Relaxed structures: amorphous SiO2/HfO2 with an oxide layer of 50% Sr and 50% Th

Each slab has the added oxide between SiO2 below and HfO2 above. Learned potentials melted, quenched and relaxed it. DFT then relaxed only its middle, for up to 12 steps.

A slab (Hf24O108Si24Sr4Th4), relaxed in r2SCAN:
164
Lattice="10.5 0 0 0 10.5 0 0 0 29" pbc="T T F"
O 8.038 7.598 5.043
O 1.297 8.131 5.129
O 9.515 9.741 5.066
O 1.614 5.299 5.246
O 1.598 0.231 5.293
O 8.597 4.931 5.429
O 2.584 2.646 5.543
O 6.602 9.758 5.522
Si 0.568 9.525 5.626
Si 8.099 9.102 5.673
O 4.185 0.449 6.004
O 0.085 3.268 6.041
Si 8.619 6.443 6.007
Si 1.216 6.733 5.969
Si 2.69 1.112 6.126
Si 1.607 3.85 6.051
O 10.165 6.702 6.409
Si 9.147 3.828 6.504
O 7.977 2.748 6.67
Si 5.559 10.349 6.662
O 2.138 6.81 7.304
O 8.351 9.051 7.285
O 0.426 9.484 7.253
O 6.371 1.012 7.409
O 7.773 6.522 7.38
O 2.039 4.202 7.569
O 2.243 1.185 7.695
O 9.152 0.88 7.87
Si 7.746 1.691 7.866
O 5.19 9.317 7.894
O 9.245 4.48 8.013
Si 9.56 9.828 8.04
Si 2.451 5.575 8.317
O 6.657 4.666 8.64
Si 8.066 5.465 8.56
O 4.051 5.562 8.563
Si 2.426 1.122 9.25
O 3.938 0.621 9.396
O 7.587 2.104 9.396
Si 4.509 9.547 9.42
Si 5.281 4.995 9.468
O 9.633 9.273 9.553
O 1.626 5.639 9.715
O 3.608 8.343 9.823
O 1.857 2.499 9.918
O 8.525 6.237 9.857
O 1.504 0.028 10.037
O 4.977 3.519 10.1
Si 8.297 1.803 10.802
O 9.701 2.596 10.816
O 5.649 5.917 10.811
O 5.371 9.88 10.898
Si 9.402 9.416 11.139
Si 0.805 2.654 11.155
O 8.583 0.3 11.338
Si 1.338 5.598 11.317
Si 8.847 6.559 11.38
Si 5.505 2.905 11.485
O 7.045 2.3 11.728
O 10.399 6.338 11.669
O 8.575 8.14 11.7
Si 1.542 10.472 11.654
O 1.074 4.064 11.827
O 4.441 1.797 11.894
O 0.324 9.427 12.004
Si 4.625 0.196 12.128
O 1.104 1.444 12.212
Sr 4.132 7.759 12.19
O 3.019 10.131 12.236
Si 6.233 5.535 12.346
O 7.883 5.613 12.278
O 2.383 6.257 12.272
O 5.608 4.051 12.623
O 5.801 6.499 13.502
O 5.346 10.49 13.518
Sr 0.897 7.45 14.099
Th 7.031 1.807 14.42
O 3.207 7.857 14.468
O 8.01 3.692 14.685
O 8.841 0.734 14.909
O 10.03 5.705 15.113
Th 7.951 6.144 15.38
Sr 10.198 3.18 15.453
O 5.81 8.037 15.842
Sr 4.035 10.079 15.756
Th 4.203 6.571 15.915
O 8.473 8.377 16.121
O 0.759 8.846 16.057
O 5.95 1.414 16.152
O 6.121 5.131 16.189
Hf 9.618 10.029 16.388
O 0.473 1.155 16.504
O 3.482 8.322 17.229
O 8.027 0.065 17.83
O 2.557 6.209 17.785
O 7.928 6.288 17.848
Th 6.602 8.487 17.849
O 10.363 3.484 17.902
Hf 1.585 8.416 17.875
O 5.102 3.204 18.006
O 7.67 3.182 18.009
O 5.266 10.289 17.985
O 2.493 10.461 18.01
O 2.367 3.227 18.105
O 5.271 6.591 18.059
Hf 6.305 1.563 18.204
Hf 1.208 1.542 18.308
Hf 6.325 4.821 18.279
O 10.469 9.739 18.417
O 0.181 6.903 18.502
Hf 1.133 4.968 18.566
Hf 9.011 3.234 19.52
Hf 3.866 6.76 19.543
Hf 3.865 10.174 19.538
Hf 3.796 3.178 19.598
Hf 9.018 6.536 19.568
Hf 9.013 10.392 19.626
O 10.203 1.554 19.683
O 4.951 1.452 19.791
O 4.908 4.94 19.826
O 5.01 8.449 19.806
O 8.122 8.447 19.85
O 2.392 8.398 19.901
O 7.656 1.458 20.006
O 7.643 4.934 20.006
O 10.171 4.892 19.994
O 2.434 1.466 20.076
O 2.404 4.965 20.092
O 3.581 3.199 21.693
O 8.833 3.198 21.697
O 3.583 6.699 21.689
O 8.835 6.697 21.695
O 3.583 10.199 21.691
O 8.834 10.199 21.695
O 1.053 3.199 21.887
O 6.303 3.197 21.887
O 1.054 6.699 21.886
O 6.307 6.697 21.886
O 1.055 10.199 21.883
O 6.305 10.199 21.887
Hf 2.169 1.45 22.174
Hf 7.421 1.449 22.179
Hf 7.42 4.947 22.177
Hf 2.169 4.95 22.173
Hf 2.17 8.449 22.172
Hf 7.421 8.448 22.177
Hf 4.832 3.196 23.277
Hf 10.083 3.198 23.281
Hf 4.834 6.697 23.274
Hf 10.084 6.698 23.279
Hf 4.833 10.197 23.277
Hf 10.086 10.197 23.278
O 3.538 1.45 23.649
O 3.537 4.953 23.648
O 3.539 8.452 23.646
O 0.731 1.447 23.701
O 5.98 1.447 23.704
O 8.79 1.45 23.654
O 0.731 4.949 23.702
O 5.978 4.946 23.699
O 8.788 4.95 23.653
O 0.732 8.449 23.699
O 5.98 8.447 23.699
O 8.789 8.451 23.652

A slab (Hf24O108Si24Sr4Th4), relaxed in r2SCAN:
164
Lattice="10.5 0 0 0 10.5 0 0 0 30" pbc="T T F"
O 6.117 7.909 5.543
O 3.55 8.438 5.482
O 8.722 7.001 5.714
O 0.806 8.001 5.676
O 2.307 5.9 5.923
O 5.354 0.035 6.141
Si 2.321 7.546 6.104
O 6.654 5.325 6.184
Si 4.986 8.916 6.168
Si 7.18 6.887 6.274
O 6.625 2.439 6.546
Si 10.06 7.42 6.58
O 7.717 10.283 7.01
Si 6.469 0.862 7.066
O 0.992 3.598 7.117
Si 6.401 3.985 7.127
Si 1.484 5.181 7.171
O 0.138 6.085 7.341
O 9.618 8.591 7.632
O 4.889 4.062 7.696
O 2.421 7.739 7.719
O 7.299 7.582 7.76
O 4.834 8.659 7.775
Si 8.091 9.01 7.997
O 7.447 4.266 8.326
O 2.571 5.163 8.397
Si 1.266 2.675 8.452
O 0.709 1.144 8.564
O 2.889 2.609 8.643
Si 3.432 8.661 8.569
O 2.777 10.134 8.562
O 6.251 1.048 8.691
Si 3.678 4.028 8.763
Si 1.543 0.134 9.489
O 8.143 9.596 9.542
O 0.503 9.412 9.752
O 0.78 3.269 9.897
Si 7.488 4.79 9.885
O 3.277 8.098 10.041
Si 6.794 0.367 10.095
O 9.03 5.266 10.085
O 4.284 4.173 10.234
O 6.241 5.863 10.181
Si 9.61 9.152 10.484
O 1.109 6.314 10.583
O 9.322 7.629 10.71
O 1.871 0.968 10.854
O 7.909 1.209 10.877
O 5.681 10.154 10.895
O 7.212 3.655 11.019
Si 10.029 6.188 10.975
Si 4.924 5.389 11.099
Si 2.415 7.207 11.121
Si 1.133 2.441 11.307
O 3.685 6.288 11.565
O 9.546 9.971 11.833
O 10.149 2.068 11.885
Si 8.993 0.989 12.089
O 1.852 8.176 12.241
O 2.088 3.23 12.277
O 5.538 4.932 12.523
Si 6.645 3.71 12.556
O 9.851 5.888 12.556
Sr 4.385 0.385 12.774
O 5.968 2.401 13.134
O 8.356 0.915 13.532
O 7.772 4.368 13.549
Si 9.203 5.13 13.899
Th 0.96 7.849 14.335
O 1.103 1.577 14.406
O 10.256 4.089 14.421
O 2.144 6.159 14.352
O 6.108 10.188 14.497
Th 2.179 3.885 14.574
O 2.406 9.598 14.712
Si 7.688 10.498 14.767
O 8.836 6.341 14.915
O 3.573 1.308 15.113
O 8.693 9.247 15.079
O 4.36 4.073 15.176
Sr 6.019 5.807 15.221
Si 2.071 0.63 15.253
Th 5.649 2.299 15.662
O 7.732 1.094 15.956
Sr 9.877 2.261 16.088
O 0.646 7.678 16.524
Sr 4.474 9.42 16.463
O 1.425 0.521 16.724
O 1.368 3.828 16.656
O 6.777 4.019 16.669
O 6.551 7.569 16.817
Th 8.816 7.762 16.814
O 5.315 1.005 17.411
O 10.484 2.239 18.451
O 0.054 5.831 18.451
O 2.58 5.868 18.517
O 7.983 6.023 18.524
O 2.635 9.217 18.495
O 10.485 9.268 18.485
Hf 1.325 4.046 18.611
O 7.867 9.258 18.556
O 2.509 2.242 18.661
O 7.731 2.228 18.659
Hf 6.788 4.159 18.664
Hf 1.237 7.541 18.71
O 5.351 9.182 18.659
Hf 1.262 0.523 18.755
Hf 6.547 0.464 18.893
O 5.41 5.717 18.866
Hf 6.435 7.489 19.045
O 5.239 3.215 19.397
Hf 9.207 2.287 20.081
Hf 9.298 5.779 20.118
Hf 3.786 5.888 20.104
Hf 3.887 9.287 20.12
Hf 9.22 9.321 20.146
Hf 3.783 2.213 20.161
O 10.392 4.022 20.224
O 10.335 0.548 20.307
O 5.053 0.569 20.251
O 10.351 7.555 20.287
O 2.508 0.438 20.539
O 2.73 4.089 20.528
O 7.845 4.14 20.501
O 2.496 7.534 20.517
O 4.993 7.557 20.489
O 7.815 0.49 20.592
O 7.791 7.572 20.6
O 3.703 2.301 22.245
O 8.952 2.298 22.244
O 3.704 5.79 22.244
O 8.953 5.795 22.243
O 3.706 9.291 22.239
O 8.959 9.293 22.243
O 1.173 2.294 22.434
O 6.424 2.295 22.438
O 1.175 5.793 22.435
O 6.425 5.793 22.44
O 1.179 9.294 22.442
O 6.429 9.292 22.432
Hf 2.29 0.545 22.724
Hf 7.542 0.545 22.72
Hf 2.294 4.044 22.726
Hf 7.543 4.044 22.726
Hf 2.293 7.542 22.722
Hf 7.545 7.543 22.725
Hf 4.955 2.294 23.83
Hf 10.204 2.294 23.828
Hf 4.956 5.792 23.831
Hf 10.207 5.793 23.829
Hf 4.958 9.291 23.823
Hf 10.206 9.293 23.831
O 3.659 0.546 24.195
O 6.1 0.541 24.245
O 8.907 0.547 24.196
O 3.66 4.051 24.204
O 8.911 4.051 24.201
O 3.663 7.544 24.194
O 8.913 7.545 24.201
O 0.85 0.545 24.253
O 0.854 4.041 24.252
O 6.104 4.04 24.255
O 0.855 7.541 24.251
O 6.105 7.545 24.252

A slab (Hf24O108Si24Sr4Th4), relaxed in r2SCAN:
164
Lattice="10.5 0 0 0 10.5 0 0 0 29" pbc="T T F"
O 10.174 3.996 5.119
O 0.719 6.55 5.187
O 10.313 9.225 5.28
O 7.575 3.194 5.421
O 9.475 1.37 5.51
O 2.319 4.42 5.497
O 6.128 1.006 5.597
Si 9.132 2.937 5.827
O 4.923 3.544 5.772
Si 0.816 5 5.751
Si 0.765 8.012 5.89
O 4.152 6.164 6.04
O 2.261 8.677 5.951
Si 6.217 2.586 6.098
Si 10.264 0.127 6.164
O 5.412 8.695 6.174
Si 3.755 4.588 6.27
O 3.888 0.28 6.35
O 1.303 0.606 6.38
Si 5.433 10.312 6.491
Si 2.505 10.096 6.753
Si 4.936 7.294 6.916
O 0.504 5.069 7.349
O 9.269 3.171 7.431
O 6.242 6.45 7.363
O 0.287 7.834 7.435
O 9.679 10.195 7.627
O 6.409 2.52 7.723
O 3.454 4.271 7.834
O 8.171 8.088 7.784
O 6.099 10.469 7.974
Si 9.75 4.507 8.217
O 4.032 7.667 8.22
Si 9.619 8.668 8.185
O 8.523 5.543 8.343
O 2.544 9.824 8.345
Si 7.463 6.754 8.356
Si 6.594 1.3 8.784
Si 3.334 8.718 9.231
O 8.11 1.136 9.337
Si 3.293 4.238 9.427
O 9.965 3.976 9.706
O 9.962 8.456 9.734
O 7.063 7.195 9.868
O 1.932 3.566 9.995
O 4.475 3.442 10.095
O 3.369 5.711 10.084
O 2.149 7.964 10.057
O 5.778 1.46 10.23
O 4.397 9.223 10.295
Si 0.63 4.18 10.777
Si 8.452 0.676 10.878
O 0.841 5.817 10.883
Si 2.268 6.582 10.85
Si 4.607 2.235 11.14
O 9.922 10.475 11.235
Si 10.05 8.847 11.291
O 7.413 10.015 11.253
O 8.101 5.467 11.407
Si 7.606 6.987 11.397
O 3.482 1.269 11.663
O 8.569 1.981 11.779
O 8.961 7.83 11.96
O 0.345 3.646 12.238
Th 5.47 9.559 12.187
O 0.874 8.741 12.256
Th 7.35 3.648 12.426
O 2.587 6.795 12.443
O 6.385 7.386 12.393
O 5.16 2.951 12.467
Sr 1.255 1.378 12.832
Si 2.138 8.187 13.184
O 3.421 9.129 13.376
Sr 10.312 5.726 13.579
O 8.012 4.958 14.04
O 6.692 9.858 14.081
O 6.832 2.021 14.157
O 2.311 3.453 14.593
O 1.588 8.01 14.692
Th 4.364 2.501 14.898
Sr 6.281 6.646 14.893
Si 6.984 0.612 15.039
O 2.936 0.662 15.097
O 0.227 1.884 15.13
Si 1.066 3.195 15.578
O 5.431 4.296 15.722
O 0.048 4.463 15.7
Hf 3.026 9.281 15.713
Sr 8.102 3.369 15.791
O 5.583 0.815 15.918
O 8.303 0.763 15.933
O 4.629 8.072 15.89
Th 10.351 0.774 17.237
O 1.442 2.971 17.181
O 1.406 9.295 17.155
O 6.55 6.238 17.42
O 4.058 2.61 17.473
O 1.32 6.197 17.647
O 9.294 6.187 17.619
O 9.253 9.332 17.621
O 3.89 9.796 17.611
O 6.591 2.648 17.668
O 9.343 2.842 17.721
O 6.446 9.62 17.732
Hf 5.345 4.451 17.845
O 4.059 6.095 17.752
Hf 5.283 7.894 17.893
Hf 5.418 0.895 18.003
Hf 0.089 4.552 17.967
Hf 0.089 7.815 18.025
O 1.544 0.924 18.936
Hf 2.706 2.649 19.045
Hf 7.893 6.181 19.135
Hf 7.95 2.646 19.21
Hf 2.687 6.14 19.168
Hf 7.905 9.61 19.17
Hf 2.61 9.702 19.162
O 6.794 4.47 19.314
O 1.548 4.335 19.366
O 6.774 7.846 19.42
O 6.79 0.902 19.484
O 9.272 0.853 19.472
O 1.507 7.979 19.45
O 4.031 0.95 19.6
O 4.069 4.301 19.553
O 9.326 4.482 19.627
O 4.035 7.961 19.555
O 9.325 7.848 19.651
O 2.913 2.664 21.265
O 8.164 2.666 21.269
O 2.904 6.149 21.267
O 8.154 6.15 21.269
O 2.911 9.653 21.266
O 8.163 9.653 21.267
O 0.187 2.655 21.459
O 5.438 2.659 21.462
O 0.181 6.152 21.464
O 5.43 6.158 21.468
O 0.187 9.65 21.456
O 5.433 9.655 21.463
Hf 9.574 0.902 21.749
Hf 4.323 0.908 21.751
Hf 4.317 4.406 21.754
Hf 9.564 4.402 21.755
Hf 4.317 7.905 21.755
Hf 9.569 7.901 21.752
Hf 1.655 2.655 22.847
Hf 1.653 9.65 22.847
Hf 6.904 9.655 22.849
Hf 6.906 2.658 22.852
Hf 1.65 6.15 22.851
Hf 6.901 6.155 22.855
O 2.945 0.907 23.216
O 8.197 0.907 23.216
O 2.941 4.404 23.225
O 8.191 4.406 23.23
O 2.942 7.903 23.222
O 8.194 7.903 23.22
O 0.506 0.9 23.274
O 5.757 0.906 23.277
O 0.499 4.402 23.281
O 5.75 4.406 23.283
O 0.502 7.903 23.279
O 5.752 7.91 23.285

A slab (Hf24O108Si24Sr4Th4), relaxed in r2SCAN:
164
Lattice="10.5 0 0 0 10.5 0 0 0 30" pbc="T T F"
O 3.506 0.895 5.455
O 6.03 0.002 5.583
O 0.724 1.404 5.606
O 8.492 1.073 5.684
O 3.828 8.836 5.895
Si 4.524 10.298 6.119
Si 2.151 1.126 6.338
Si 7.138 0.727 6.528
Si 9.848 1.529 6.463
O 7.426 4.479 6.512
O 1.508 7.546 6.456
O 4.62 3.964 6.568
O 1.972 4.996 6.665
O 9.909 5.659 6.746
O 9.697 3.078 6.87
Si 2.565 8.672 6.939
O 6.497 2.115 7.099
Si 0.924 6.165 7.13
O 1.912 10.171 7.06
O 2.488 2.455 7.234
Si 6.124 3.7 7.171
Si 3.104 3.962 7.235
Si 8.919 4.444 7.218
O 7.571 10.186 7.712
O 4.598 0.019 7.757
O 9.974 0.565 7.776
O 3.237 8.404 8.413
Si 8.942 10.105 8.594
O 6.092 4.233 8.714
O 3.309 4.565 8.7
O 0.801 6.593 8.699
O 8.658 4.427 8.836
O 9.435 8.549 8.829
Si 4.135 9.627 9.041
Si 7.349 4.071 9.694
Si 10.394 7.518 9.703
O 2.904 0.04 9.754
O 7.548 2.482 9.925
O 8.76 0.183 10.081
O 10.258 2.339 10.098
O 3.79 2.366 10.225
Si 3.46 3.939 10.161
O 5.128 9.401 10.324
Si 8.814 1.711 10.558
O 9.502 6.499 10.633
O 1.934 4.155 10.727
O 0.918 8.297 10.707
Si 3.013 1.121 10.934
O 7.039 4.952 10.998
Si 0.748 3.116 11.104
O 4.437 4.694 11.172
O 1.685 1.836 11.704
O 10.264 4.117 11.907
Si 5.196 9.956 11.927
O 6.422 0.517 12.029
Si 9.842 5.723 12.039
O 3.829 0.409 12.143
O 8.619 1.875 12.143
Si 5.836 4.628 12.091
Si 1.221 8.042 12.308
O 6.209 3.107 12.506
O 0.685 6.482 12.558
Si 7.094 1.769 12.815
O 2.738 7.96 12.807
Sr 2.825 5.406 13.127
O 8.715 5.715 13.149
O 5.359 8.893 13.11
O 0.275 9.067 13.108
O 5.507 5.676 13.229
O 7.48 1.743 14.347
O 3.827 3.488 14.276
Sr 7.21 7.196 14.298
Th 2.174 1.98 14.502
O 0.892 3.834 14.484
Th 8.889 3.827 14.773
Si 0.304 9.385 14.765
O 0.455 0.512 14.873
Th 3.869 8.53 14.966
O 7.003 4.754 15.345
O 3.652 0.505 15.368
O 1.661 8.682 15.351
O 9.396 8.829 15.382
O 2.827 5.811 15.568
O 5.283 7.059 15.813
Th 4.898 4.688 15.913
O 9.9 5.368 16.061
Sr 8.054 0.274 16.161
O 5.685 9.874 16.163
Hf 1.273 4.783 16.364
Si 4.829 0.693 16.497
O 9.384 2.473 16.455
O 5.82 2.001 16.63
O 2.38 2.931 16.578
Sr 9.564 7.433 17.526
O 4.029 0.863 17.957
O 1.238 6.156 17.952
O 7.42 6.248 18.04
O 7.481 8.923 18.141
O 4.247 6.176 18.155
O 4.178 8.736 18.243
O 4.374 3.518 18.347
O 0.766 3.752 18.255
O 1.049 8.823 18.299
Hf 9.509 2.574 18.405
O 7.691 3.656 18.363
Hf 5.959 7.505 18.472
O 8.089 1.114 18.635
Hf 2.438 2.342 18.596
O 0.534 1.222 18.678
Hf 6.14 2.396 18.677
Hf 2.574 7.505 18.664
Hf 7.77 5.16 19.749
Hf 4.28 4.969 19.84
Hf 0.729 5.096 19.83
O 9.548 6.152 19.76
Hf 7.636 10.01 19.774
Hf 0.882 10.073 19.787
Hf 4.228 10.147 19.756
O 5.905 0.825 19.891
O 2.613 0.85 20.004
O 5.963 6.195 20.082
O 2.513 3.603 20.208
O 2.524 6.163 20.17
O 5.951 8.802 20.24
O 9.509 9.333 20.227
O 5.995 3.647 20.308
O 9.56 3.615 20.258
O 2.577 8.827 20.317
O 0.768 4.808 21.937
O 4.253 4.809 21.937
O 7.758 4.808 21.933
O 0.766 10.059 21.941
O 4.262 10.057 21.945
O 7.765 10.058 21.946
O 0.767 2.282 22.139
O 4.265 2.281 22.137
O 7.769 2.283 22.135
O 0.761 7.533 22.132
O 4.26 7.532 22.138
O 7.762 7.532 22.129
Hf 2.515 3.399 22.425
Hf 6.015 3.398 22.419
Hf 9.518 3.397 22.422
Hf 2.511 8.65 22.425
Hf 6.012 8.649 22.429
Hf 9.513 8.65 22.425
Hf 0.767 0.81 23.529
Hf 4.266 0.812 23.528
Hf 7.768 0.815 23.528
Hf 0.761 6.064 23.522
Hf 4.258 6.06 23.522
Hf 7.76 6.062 23.518
O 6.019 1.962 23.948
O 2.512 4.77 23.899
O 6.008 4.769 23.888
O 9.511 4.771 23.889
O 9.508 7.212 23.949
O 2.514 10.019 23.9
O 6.015 10.019 23.902
O 9.52 10.019 23.898
O 2.518 1.961 23.956
O 9.516 1.962 23.955
O 2.507 7.212 23.952
O 6.013 7.209 23.95

A slab (Hf24O108Si24Sr4Th4), relaxed in r2SCAN:
164
Lattice="10.5 0 0 0 10.5 0 0 0 29" pbc="T T F"
O 3.889 1.062 5.14
O 4.682 3.587 5.056
O 5.248 6.187 5.133
O 7.399 4.626 5.168
O 4.439 8.883 5.23
O 2.062 2.992 5.493
O 0.279 1.008 5.572
Si 5.783 4.693 5.551
O 9.86 3.636 5.744
Si 3.622 2.554 5.779
O 8.658 9.953 5.829
O 9.553 6.292 5.902
Si 5.192 7.603 5.928
Si 4.602 10.347 5.937
O 6.201 0.14 6.105
Si 0.587 2.57 6.065
Si 8.778 4.847 6.068
O 6.732 8.081 6.205
O 0.325 8.695 6.339
Si 10.162 10.208 6.37
Si 7.301 9.563 6.607
Si 10.303 7.266 6.993
O 5.727 4.439 7.144
O 4.367 7.405 7.298
O 3.867 2.398 7.399
O 4.069 10.345 7.482
O 8.222 4.952 7.615
O 1.017 6.368 7.609
O 0.714 2.523 7.68
O 10.142 0.188 7.924
O 9.318 7.638 8.238
O 7.586 9.566 8.21
Si 6.739 4.906 8.301
Si 4.22 1.172 8.424
O 8.791 2.218 8.625
O 5.86 1.43 8.653
Si 10.347 1.604 8.691
Si 4.479 6.776 8.772
O 3.119 5.963 9.012
O 5.965 6.118 8.996
Si 7.25 2.121 9.209
Si 1.589 6.505 9.151
O 6.845 3.69 9.433
O 0.984 8 9.595
O 3.375 1.286 9.749
Si 9.832 7.997 9.744
Si 7.619 9.889 9.819
O 4.468 7.868 9.958
O 0.454 1.119 10.086
O 9.07 9.326 10.223
O 7.555 0.977 10.374
O 1.119 5.649 10.443
O 6.475 9.249 10.734
O 9.373 6.811 10.777
O 1.918 3.171 11.117
Si 3.108 2.037 11.176
Si 5.388 8.149 11.287
Si 0.698 0.584 11.62
Si 10.478 5.928 11.592
O 4.418 2.607 11.86
O 10.098 4.378 11.947
O 2.315 0.833 12.002
O 6.065 6.925 12.04
O 0.284 9.655 12.127
Si 0.735 3.265 12.264
O 4.401 8.898 12.333
O 10.494 1.823 12.442
Sr 4.688 5.005 12.634
Sr 6.422 1.492 12.874
O 0.318 6.655 12.988
O 3.312 6.674 13.611
O 1.5 3.553 13.654
Si 3.687 8.232 13.667
Hf 0.423 8.582 13.924
O 2.428 9.192 14.016
O 6.549 4.649 14.09
O 4.608 0.72 14.235
O 8.302 2.557 14.182
Sr 7.277 7.18 14.368
Th 2.519 1.158 14.602
O 9.114 8.867 14.614
O 7.028 0.244 14.84
O 0.554 0.115 14.929
Si 7.757 3.922 14.889
O 4.706 8.408 14.945
O 8.96 5.089 15.052
Th 0.667 4.932 15.327
Th 9.025 0.635 15.558
O 0.845 7.367 15.611
Hf 5.378 10.147 15.806
O 2.861 2.946 16.089
O 10.48 3.002 16.29
O 7.249 3.419 16.388
O 6.713 8.584 16.414
O 3.494 0.318 16.507
Sr 3.384 7.396 16.894
O 1.3 5.729 17.518
O 9.111 9.736 17.458
O 5.664 0.892 17.636
Hf 3.357 2.024 17.721
Th 10.422 7.906 17.696
O 5.365 6.158 17.757
O 1.44 0.968 17.87
O 8.46 6.652 17.914
O 8.701 1.657 17.972
Hf 6.819 2.564 18.086
Hf 6.613 7.743 18.129
Hf 0.139 2.491 18.202
O 1.932 8.664 18.359
O 4.823 8.787 18.415
O 4.841 3.304 18.491
O 2.028 3.294 18.803
Hf 8.729 0.001 19.347
O 7.147 4.074 19.329
O 10.086 4.057 19.325
Hf 1.522 5.128 19.409
Hf 5.221 5.096 19.388
Hf 5.363 10.362 19.436
Hf 8.629 5.438 19.509
O 7.138 9.233 19.46
Hf 1.548 10.254 19.462
O 10.279 9.224 19.647
O 3.47 0.775 19.726
O 3.371 5.953 19.803
O 10.426 1.241 19.942
O 6.918 1.268 19.91
O 10.449 6.506 19.877
O 6.798 6.482 19.98
O 1.652 5.239 21.575
O 5.151 5.239 21.574
O 8.646 5.241 21.577
O 1.662 10.489 21.571
O 5.163 10.489 21.575
O 8.657 10.491 21.572
O 1.654 2.518 21.765
O 5.156 2.517 21.771
O 8.655 2.521 21.768
O 1.656 7.768 21.769
O 5.158 7.768 21.771
O 8.657 7.769 21.77
Hf 3.405 1.404 22.055
Hf 6.906 1.404 22.058
Hf 10.404 1.406 22.05
Hf 3.405 6.655 22.055
Hf 6.905 6.654 22.059
Hf 10.405 6.655 22.057
Hf 1.652 3.99 23.158
Hf 5.152 3.992 23.16
Hf 8.652 3.991 23.161
Hf 1.659 9.242 23.157
Hf 5.16 9.242 23.161
Hf 8.659 9.242 23.158
O 3.41 0.04 23.532
O 6.911 0.038 23.534
O 10.408 0.038 23.524
O 3.401 5.289 23.532
O 6.895 5.286 23.535
O 10.397 5.286 23.531
O 3.4 2.847 23.58
O 6.903 2.844 23.585
O 10.404 2.843 23.581
O 3.407 8.098 23.58
O 6.909 8.094 23.586
O 10.409 8.096 23.585

A slab (Hf24O108Si24Sr4Th4), relaxed in r2SCAN:
164
Lattice="10.5 0 0 0 10.5 0 0 0 30" pbc="T T F"
O 6.951 3.549 5.488
O 6.337 0.711 5.558
O 8.089 6.135 5.814
O 4.456 2.57 5.859
O 9.718 8.455 5.87
Si 6.037 2.273 5.999
O 7.079 8.586 6.04
O 1.895 8.942 6.022
O 0.237 0.528 6.165
Si 8.378 7.651 6.406
O 2.039 2.406 6.495
Si 7.242 4.876 6.46
O 3.613 6.975 6.549
Si 0.393 9.435 6.464
O 4.548 9.423 6.529
Si 6.135 9.835 6.479
O 5.799 5.492 6.854
Si 3.227 8.515 6.877
O 9.952 2.892 6.986
Si 0.662 1.818 7.071
Si 3.451 2.865 7.114
O 3.433 4.455 7.396
Si 4.321 5.8 7.42
O 6.229 2.314 7.597
O 8.01 4.345 7.805
O 8.595 7.397 7.993
O 6.647 10.227 7.977
O 0.296 9.447 8.077
Si 8.977 3.139 8.269
O 3.767 2.085 8.531
O 2.76 8.645 8.451
Si 6.831 1.205 8.598
O 0.946 1.65 8.682
O 8.358 1.677 8.7
O 4.397 6.359 8.916
Si 1.286 8.733 9.138
O 0.512 7.299 9.315
O 9.894 3.614 9.476
Si 9.339 7.458 9.458
O 6.061 1.521 9.973
Si 4.391 1.61 9.983
Si 0.572 2.604 9.963
O 8.759 6.077 10.078
O 4.113 0.032 10.349
O 1.801 3.587 10.294
O 9.017 8.823 10.283
Si 4.729 6.294 10.49
O 1.407 9.275 10.676
O 6.233 5.857 10.932
O 4.56 7.848 10.992
O 10.482 1.748 11.178
O 3.989 2.628 11.164
O 3.68 5.286 11.204
Si 7.827 5.44 11.224
Si 4.86 9.441 11.302
Th 8.585 0.346 11.511
Si 2.899 3.853 11.461
O 6.455 9.565 11.568
O 8.155 4.013 11.777
Si 0.747 8.813 12.099
O 0.1 7.32 12.199
O 8.137 6.548 12.449
O 10.225 9.868 12.739
O 4.285 9.568 12.818
O 2.19 3.874 12.878
Sr 10.142 3.126 13.234
O 1.885 8.634 13.244
O 8.27 1.384 13.283
Si 9.512 6.821 13.293
Th 6.409 7.807 13.488
Si 3.344 8.793 13.906
O 10.063 5.542 14.087
O 3.987 7.31 14.155
O 8.909 7.811 14.433
Sr 2.073 5.605 14.544
O 6.474 6.055 14.672
O 5.852 9.061 15.121
O 3.106 9.758 15.147
Sr 7.137 2.629 15.241
Sr 0.548 9.897 15.353
O 0.382 1.776 15.644
O 9.305 3.804 16.026
O 4.434 4.023 16.204
O 0.866 7.35 16.188
O 4.124 1.356 16.369
Th 9.071 6.131 16.353
Hf 4.778 9.944 16.446
Si 0.192 3.076 16.531
O 1.346 4.244 16.503
Th 5.269 6.184 16.502
O 6.631 0.711 16.687
O 7.039 4.661 16.955
O 7.234 7.532 16.977
Si 4.232 2.733 17.143
O 3.734 8.222 17.109
Hf 1.886 7.654 17.863
O 0.181 2.927 18.212
O 3.13 5.884 18.195
O 5.479 2.658 18.331
O 3.049 2.826 18.261
O 0.684 9.216 18.302
O 0.503 6.066 18.471
O 5.522 9.605 18.477
Hf 6.891 0.788 18.597
Hf 1.785 4.396 18.648
O 8.363 6.067 18.636
O 5.781 6.135 18.778
O 8.078 2.386 18.948
O 8.242 9.837 18.921
Hf 7.113 4.33 18.965
Hf 7.15 7.913 18.969
O 3.23 7.935 19.863
Hf 10.047 9.428 19.945
Hf 9.774 2.684 20.045
O 3.29 0.788 20.094
Hf 4.263 2.554 20.108
Hf 9.787 6.126 20.115
Hf 4.239 6.16 20.073
Hf 4.31 9.611 20.151
O 3.212 4.37 20.261
O 8.646 7.84 20.297
O 0.617 4.265 20.444
O 8.601 4.373 20.377
O 0.082 0.844 20.459
O 5.843 0.888 20.469
O 5.771 4.211 20.516
O 0.599 7.767 20.59
O 5.773 7.915 20.556
O 4.628 2.578 22.186
O 9.879 2.578 22.18
O 4.628 6.078 22.187
O 9.879 6.079 22.181
O 4.63 9.577 22.186
O 9.88 9.577 22.182
O 1.907 2.573 22.381
O 7.154 2.573 22.382
O 1.907 6.073 22.38
O 7.155 6.074 22.381
O 1.908 9.573 22.378
O 7.157 9.572 22.382
Hf 0.795 0.823 22.665
Hf 6.044 0.822 22.671
Hf 0.794 4.323 22.664
Hf 6.043 4.323 22.67
Hf 0.794 7.823 22.664
Hf 6.043 7.823 22.67
Hf 3.379 2.572 23.771
Hf 8.632 2.572 23.765
Hf 3.378 6.072 23.77
Hf 8.631 6.073 23.767
Hf 3.379 9.572 23.769
Hf 8.632 9.571 23.768
O 4.675 0.825 24.143
O 9.926 0.827 24.138
O 4.675 4.325 24.144
O 9.926 4.324 24.137
O 4.675 7.826 24.144
O 9.927 7.826 24.139
O 2.234 0.823 24.193
O 7.486 0.822 24.194
O 2.234 4.324 24.192
O 7.486 4.323 24.192
O 2.233 7.823 24.192
O 7.486 7.822 24.195
